Relaxed structures from a DFT study of the etch step *WOF2 + *F → WOF3(g) (the W is an adatom, and takes F from the terrace) on W(110) with 8.0 F per nm² on its terrace

They can include metastable forms and reference structures, such as a clean host or a free molecule. Learned potentials proposed many of the starting structures, and made any amorphous part.

A slab (F11OW65), relaxed in r2SCAN+rVV10 with the first 32 atoms held:
77
Lattice="10.9511 0 0 -3.6504 10.3248 0 0 0 22.5" pbc="T T F"
W 0.913 1.291 6
W 3.65 1.291 6
W 6.388 1.291 6
W 9.126 1.291 6
W 0 3.872 6
W 2.738 3.872 6
W 5.475 3.872 6
W 8.213 3.872 6
W -0.913 6.453 6
W 1.825 6.453 6
W 4.563 6.453 6
W 7.301 6.453 6
W -1.825 9.034 6
W 0.913 9.034 6
W 3.65 9.034 6
W 6.388 9.034 6
W 0 0 8.235
W 2.738 0 8.235
W 5.476 0 8.235
W 8.213 0 8.235
W -0.913 2.581 8.235
W 1.825 2.581 8.235
W 4.563 2.581 8.235
W 7.301 2.581 8.235
W -1.825 5.162 8.235
W 0.913 5.162 8.235
W 3.65 5.162 8.235
W 6.388 5.162 8.235
W -2.738 7.744 8.235
W 0 7.744 8.235
W 2.738 7.744 8.235
W 5.475 7.744 8.235
W 0.895 1.281 10.44
W 0.022 3.859 10.434
W 4.571 6.481 10.399
W 3.648 1.29 10.508
W 6.384 1.299 10.532
W 9.11 1.301 10.523
W 2.736 3.854 10.458
W 5.473 3.875 10.466
W 8.223 3.868 10.45
W -0.916 6.458 10.489
W 1.828 6.455 10.481
W 7.3 6.466 10.489
W -1.822 9.02 10.5
W 0.904 9.025 10.523
W 3.637 9.043 10.484
W 6.387 9.041 10.502
W -1.781 5.12 12.53
W 0.037 0.014 12.612
W 2.672 0.04 12.609
W 1.787 2.571 12.639
W 3.697 5.222 12.615
W 6.409 5.182 12.572
W 2.75 7.667 12.638
W 5.403 7.751 12.628
W 5.463 0.011 12.694
W -0.923 2.655 12.663
W 7.297 2.662 12.71
W 0.885 5.118 12.684
W -0.028 7.648 12.741
W 4.489 10.239 12.743
W 4.597 2.671 12.772
W -2.739 7.819 12.832
F 7.917 5.876 14.047
F 9.644 0.121 14.219
F 1.455 7.915 14.249
F 0.333 10.217 14.216
F 6.806 0.043 14.338
F 8.719 2.494 14.281
F 6.642 7.97 14.29
O 3.228 2.436 14.351
F 5.993 2.603 14.361
F -1.328 7.83 14.385
W 2.72 4.203 14.664
F 1.021 5.22 14.864
F 3.218 4.923 16.318

A slab (F11OW65), relaxed in r2SCAN+rVV10 with the first 32 atoms held:
77
Lattice="10.9511 0 0 -3.6504 10.3248 0 0 0 22.5" pbc="T T F"
W 0.913 1.291 6
W 3.65 1.291 6
W 6.388 1.291 6
W 9.126 1.291 6
W 0 3.872 6
W 2.738 3.872 6
W 5.475 3.872 6
W 8.213 3.872 6
W -0.913 6.453 6
W 1.825 6.453 6
W 4.563 6.453 6
W 7.301 6.453 6
W -1.825 9.034 6
W 0.913 9.034 6
W 3.65 9.034 6
W 6.388 9.034 6
W 0 0 8.235
W 2.738 0 8.235
W 5.476 0 8.235
W 8.213 0 8.235
W -0.913 2.581 8.235
W 1.825 2.581 8.235
W 4.563 2.581 8.235
W 7.301 2.581 8.235
W -1.825 5.162 8.235
W 0.913 5.162 8.235
W 3.65 5.162 8.235
W 6.388 5.162 8.235
W -2.738 7.744 8.235
W 0 7.744 8.235
W 2.738 7.744 8.235
W 5.475 7.744 8.235
W 4.576 6.472 10.422
W -1.829 9.035 10.44
W 0.887 1.296 10.502
W 3.629 1.302 10.511
W 6.362 1.299 10.491
W 9.113 1.308 10.52
W 2.722 3.845 10.478
W 0.007 3.861 10.479
W 5.484 3.863 10.504
W 8.217 3.855 10.518
W -0.886 6.433 10.467
W 1.851 6.445 10.46
W 7.298 6.466 10.474
W 0.923 9.031 10.456
W 3.665 9.031 10.459
W 6.384 9.04 10.466
W -1.738 5.159 12.65
W 3.712 5.194 12.593
W 6.395 5.258 12.602
W 0.014 7.707 12.569
W -2.768 7.843 12.587
W 2.705 7.778 12.635
W -3.596 10.221 12.619
W -0.954 10.31 12.62
W 1.837 10.253 12.599
W 4.474 10.322 12.605
W 1.818 2.565 12.748
W 0.964 5.171 12.726
W 7.266 2.458 12.784
W -0.902 2.718 12.775
W 4.551 2.661 12.803
W 5.537 7.662 12.793
F 9.599 0.238 14.122
F 4.169 0.443 14.142
F -1.541 6.976 14.073
F 7.703 4.874 14.163
F 0.405 2.471 14.345
F 8.661 2.557 14.326
F 3.118 2.699 14.377
F 5.926 2.695 14.37
F 5.383 7.834 14.685
O 1.095 5.237 14.795
W 2.757 5.891 14.85
F 2.687 7.806 14.952
F 3.925 5.084 16.027

A slab (F11OW65), relaxed in r2SCAN+rVV10 with the first 32 atoms held:
77
Lattice="10.9511 0 0 -3.6504 10.3248 0 0 0 22.5" pbc="T T F"
W 0.913 1.291 6
W 3.65 1.291 6
W 6.388 1.291 6
W 9.126 1.291 6
W 0 3.872 6
W 2.738 3.872 6
W 5.475 3.872 6
W 8.213 3.872 6
W -0.913 6.453 6
W 1.825 6.453 6
W 4.563 6.453 6
W 7.301 6.453 6
W -1.825 9.034 6
W 0.913 9.034 6
W 3.65 9.034 6
W 6.388 9.034 6
W 0 0 8.235
W 2.738 0 8.235
W 5.476 0 8.235
W 8.213 0 8.235
W -0.913 2.581 8.235
W 1.825 2.581 8.235
W 4.563 2.581 8.235
W 7.301 2.581 8.235
W -1.825 5.162 8.235
W 0.913 5.162 8.235
W 3.65 5.162 8.235
W 6.388 5.162 8.235
W -2.738 7.744 8.235
W 0 7.744 8.235
W 2.738 7.744 8.235
W 5.475 7.744 8.235
W 0.903 1.276 10.429
W 4.563 6.494 10.428
W 3.649 1.294 10.49
W 6.374 1.311 10.466
W 9.12 1.302 10.482
W 0.013 3.861 10.45
W 2.738 3.856 10.46
W 5.492 3.871 10.489
W 8.226 3.86 10.499
W -0.905 6.454 10.486
W 1.826 6.462 10.492
W 7.303 6.474 10.476
W -1.8 9.019 10.502
W 0.936 9.014 10.517
W 3.667 9.027 10.494
W 6.412 9.018 10.514
W 6.347 5.216 12.537
W 0.063 0 12.622
W 2.696 0.035 12.592
W 8.133 0.057 12.553
W 1.782 2.542 12.62
W 9.141 5.113 12.581
W 3.647 5.16 12.596
W 1.873 10.324 12.603
W -0.881 2.543 12.656
W 0.867 5.104 12.675
W 7.289 2.478 12.834
W 4.596 2.625 12.777
W 0.02 7.639 12.786
W 5.49 7.624 12.789
W -2.69 7.743 12.764
W 2.762 7.71 12.772
F 7.652 4.54 14.056
F 5.853 9.81 14.053
F 0.419 10.004 14.138
F 8.852 2.348 14.333
O 3.229 2.351 14.344
F 5.963 2.544 14.421
F 6.929 7.539 14.351
F -1.318 7.639 14.374
F 1.414 7.714 14.352
F 4.159 7.783 14.363
W 2.695 4.118 14.655
F 0.995 5.127 14.862
F 3.2 4.852 16.303

A slab (F8W64), relaxed in r2SCAN+rVV10 with the first 32 atoms held:
72
Lattice="10.9511 0 0 -3.6504 10.3248 0 0 0 22.5" pbc="T T F"
W 0.913 1.291 6
W 3.65 1.291 6
W 6.388 1.291 6
W 9.126 1.291 6
W 0 3.872 6
W 2.738 3.872 6
W 5.475 3.872 6
W 8.213 3.872 6
W -0.913 6.453 6
W 1.825 6.453 6
W 4.563 6.453 6
W 7.301 6.453 6
W -1.825 9.034 6
W 0.913 9.034 6
W 3.65 9.034 6
W 6.388 9.034 6
W 0 0 8.235
W 2.738 0 8.235
W 5.476 0 8.235
W 8.213 0 8.235
W -0.913 2.581 8.235
W 1.825 2.581 8.235
W 4.563 2.581 8.235
W 7.301 2.581 8.235
W -1.825 5.162 8.235
W 0.913 5.162 8.235
W 3.65 5.162 8.235
W 6.388 5.162 8.235
W -2.738 7.744 8.235
W 0 7.744 8.235
W 2.738 7.744 8.235
W 5.475 7.744 8.235
W 6.396 1.289 10.444
W 2.742 3.867 10.445
W 0.913 1.295 10.453
W 3.662 1.284 10.472
W 9.128 1.295 10.498
W 0.008 3.88 10.452
W 5.495 3.856 10.468
W 8.223 3.859 10.503
W -0.927 6.47 10.473
W 1.812 6.469 10.471
W 4.544 6.462 10.459
W 7.289 6.465 10.478
W -1.806 9.027 10.515
W 0.931 9.014 10.537
W 3.666 9.017 10.524
W 6.406 9.014 10.525
W 2.713 0.104 12.619
W 5.546 0.063 12.649
W 8.155 0.066 12.581
W 1.845 2.58 12.606
W 4.605 2.585 12.591
W 0.877 5.124 12.563
W 3.611 5.096 12.574
W -1.809 5.156 12.59
W 6.296 5.167 12.569
W 0.084 0.029 12.654
W 7.326 2.532 12.74
W -0.811 2.59 12.669
W -0.006 7.625 12.815
W 2.746 7.642 12.786
W 5.477 7.583 12.796
W -2.715 7.737 12.766
F 7.602 4.408 14.049
F 0.399 9.808 14.095
F 5.877 9.944 14.104
F 8.84 2.282 14.275
F 1.416 7.592 14.386
F 6.895 7.624 14.362
F -1.35 7.736 14.391
F 4.142 7.792 14.369

A slab (F11OW65), relaxed in r2SCAN+rVV10 with the first 32 atoms held:
77
Lattice="10.9511 0 0 -3.6504 10.3248 0 0 0 22.5" pbc="T T F"
W 0.913 1.291 6
W 3.65 1.291 6
W 6.388 1.291 6
W 9.126 1.291 6
W 0 3.872 6
W 2.738 3.872 6
W 5.475 3.872 6
W 8.213 3.872 6
W -0.913 6.453 6
W 1.825 6.453 6
W 4.563 6.453 6
W 7.301 6.453 6
W -1.825 9.034 6
W 0.913 9.034 6
W 3.65 9.034 6
W 6.388 9.034 6
W 0 0 8.235
W 2.738 0 8.235
W 5.476 0 8.235
W 8.213 0 8.235
W -0.913 2.581 8.235
W 1.825 2.581 8.235
W 4.563 2.581 8.235
W 7.301 2.581 8.235
W -1.825 5.162 8.235
W 0.913 5.162 8.235
W 3.65 5.162 8.235
W 6.388 5.162 8.235
W -2.738 7.744 8.235
W 0 7.744 8.235
W 2.738 7.744 8.235
W 5.475 7.744 8.235
W 8.198 3.864 10.443
W 7.298 6.457 10.447
W 6.407 9.056 10.423
W 0.929 1.294 10.528
W 3.629 1.298 10.543
W 6.383 1.299 10.482
W 9.131 1.295 10.471
W 0.009 3.861 10.482
W 2.73 3.863 10.466
W 5.459 3.895 10.489
W -0.905 6.44 10.485
W 1.82 6.457 10.512
W 4.536 6.46 10.454
W -1.797 9.012 10.465
W 0.916 9.03 10.541
W 3.656 9.041 10.456
W 5.627 0.045 12.635
W 8.18 0.068 12.641
W 7.415 2.589 12.61
W 9.979 2.723 12.647
W 9.112 5.144 12.604
W 0.982 5.169 12.643
W 6.377 5.174 12.639
W 5.482 7.671 12.588
W 8.133 7.724 12.584
W 7.31 10.147 12.607
W 4.521 2.65 12.677
W 3.604 5.149 12.678
W 1.836 2.593 12.753
W 0.018 7.774 12.77
W 2.776 7.861 12.832
W -1.033 10.218 12.765
F 6.179 3.445 14.081
F -1.81 6.696 14.108
F 9.67 0.187 14.176
F 4.831 1.177 14.177
F 0.264 2.465 14.247
F 2.363 1.264 14.301
F 0.641 6.359 14.285
F -0.316 9.075 14.367
F 3.66 5.216 14.76
O 2.935 7.688 14.767
W 4.661 6.992 14.88
F 5.925 5.803 15.636
F 5.331 8.382 15.887

A slab (F11OW65), relaxed in r2SCAN+rVV10 with the first 32 atoms held:
77
Lattice="10.9511 0 0 -3.6504 10.3248 0 0 0 22.5" pbc="T T F"
W 0.913 1.291 6
W 3.65 1.291 6
W 6.388 1.291 6
W 9.126 1.291 6
W 0 3.872 6
W 2.738 3.872 6
W 5.475 3.872 6
W 8.213 3.872 6
W -0.913 6.453 6
W 1.825 6.453 6
W 4.563 6.453 6
W 7.301 6.453 6
W -1.825 9.034 6
W 0.913 9.034 6
W 3.65 9.034 6
W 6.388 9.034 6
W 0 0 8.235
W 2.738 0 8.235
W 5.476 0 8.235
W 8.213 0 8.235
W -0.913 2.581 8.235
W 1.825 2.581 8.235
W 4.563 2.581 8.235
W 7.301 2.581 8.235
W -1.825 5.162 8.235
W 0.913 5.162 8.235
W 3.65 5.162 8.235
W 6.388 5.162 8.235
W -2.738 7.744 8.235
W 0 7.744 8.235
W 2.738 7.744 8.235
W 5.475 7.744 8.235
W 2.733 3.866 10.438
W 1.837 6.459 10.439
W 4.579 6.491 10.405
W 0.882 1.278 10.497
W 3.634 1.302 10.498
W 6.364 1.288 10.467
W 9.12 1.278 10.519
W 0.013 3.881 10.466
W 5.487 3.881 10.455
W 8.243 3.852 10.491
W -0.896 6.44 10.5
W 7.322 6.449 10.474
W -1.849 9.04 10.519
W 6.377 9.032 10.494
W 0.892 9.054 10.497
W 3.633 9.051 10.483
W 3.646 5.165 12.525
W 7.281 2.538 12.632
W 1.794 2.612 12.589
W 6.318 5.181 12.575
W 5.517 7.622 12.603
W 0.133 7.691 12.587
W 2.715 7.8 12.642
W 5.485 0.018 12.669
W 8.135 0.094 12.699
W -1.739 5.16 12.686
W 8.087 7.71 12.705
W 7.295 10.268 12.736
W 2.681 0.065 12.76
W 4.6 2.64 12.766
W -0.863 2.677 12.795
W 0.913 5.236 12.756
F -1.085 8.513 14.014
F 7.465 4.152 14.054
F 4.241 8.175 14.15
F 9.472 0.042 14.263
F 4.149 0.194 14.276
F 8.67 6.397 14.254
F 1.254 0.179 14.359
F 1.816 2.636 14.681
F 9.978 2.629 14.671
O 4.388 2.881 14.754
W 3.085 4.175 14.754
F 1.204 5.013 14.89
F 3.742 5.488 15.876

A slab (F11OW65), relaxed in r2SCAN+rVV10 with the first 32 atoms held:
77
Lattice="10.9511 0 0 -3.6504 10.3248 0 0 0 22.5" pbc="T T F"
W 0.913 1.291 6
W 3.65 1.291 6
W 6.388 1.291 6
W 9.126 1.291 6
W 0 3.872 6
W 2.738 3.872 6
W 5.475 3.872 6
W 8.213 3.872 6
W -0.913 6.453 6
W 1.825 6.453 6
W 4.563 6.453 6
W 7.301 6.453 6
W -1.825 9.034 6
W 0.913 9.034 6
W 3.65 9.034 6
W 6.388 9.034 6
W 0 0 8.235
W 2.738 0 8.235
W 5.476 0 8.235
W 8.213 0 8.235
W -0.913 2.581 8.235
W 1.825 2.581 8.235
W 4.563 2.581 8.235
W 7.301 2.581 8.235
W -1.825 5.162 8.235
W 0.913 5.162 8.235
W 3.65 5.162 8.235
W 6.388 5.162 8.235
W -2.738 7.744 8.235
W 0 7.744 8.235
W 2.738 7.744 8.235
W 5.475 7.744 8.235
W 2.728 3.877 10.43
W 1.837 6.461 10.437
W 4.579 6.488 10.415
W 0.879 1.271 10.499
W 3.633 1.309 10.494
W 6.374 1.285 10.457
W 9.119 1.277 10.521
W 0.02 3.875 10.466
W 5.487 3.882 10.464
W 8.244 3.853 10.493
W -0.899 6.443 10.496
W 7.318 6.447 10.475
W -1.849 9.039 10.522
W 6.376 9.031 10.495
W 0.891 9.057 10.495
W 3.63 9.054 10.484
W 7.287 2.541 12.627
W 1.817 2.621 12.636
W 3.648 5.166 12.556
W 6.307 5.178 12.596
W 5.519 7.626 12.604
W 0.126 7.704 12.582
W 2.714 7.794 12.636
W 5.467 0.035 12.672
W 8.12 0.09 12.699
W 4.591 2.636 12.65
W -1.732 5.163 12.674
W 0.92 5.245 12.726
W 8.088 7.701 12.707
W 7.291 10.267 12.734
W 2.686 0.08 12.77
W -0.851 2.683 12.806
F -1.085 8.51 14.014
F 7.424 4.13 14.073
F 4.243 8.243 14.13
F 9.473 0.07 14.256
F 4.157 0.201 14.297
F 8.673 6.384 14.251
F 1.235 0.141 14.358
O 1.887 2.667 14.622
F 9.959 2.654 14.677
W 2.945 4.143 14.771
F 4.497 2.883 14.859
F 1.222 5.165 14.904
F 3.66 5.176 16.145
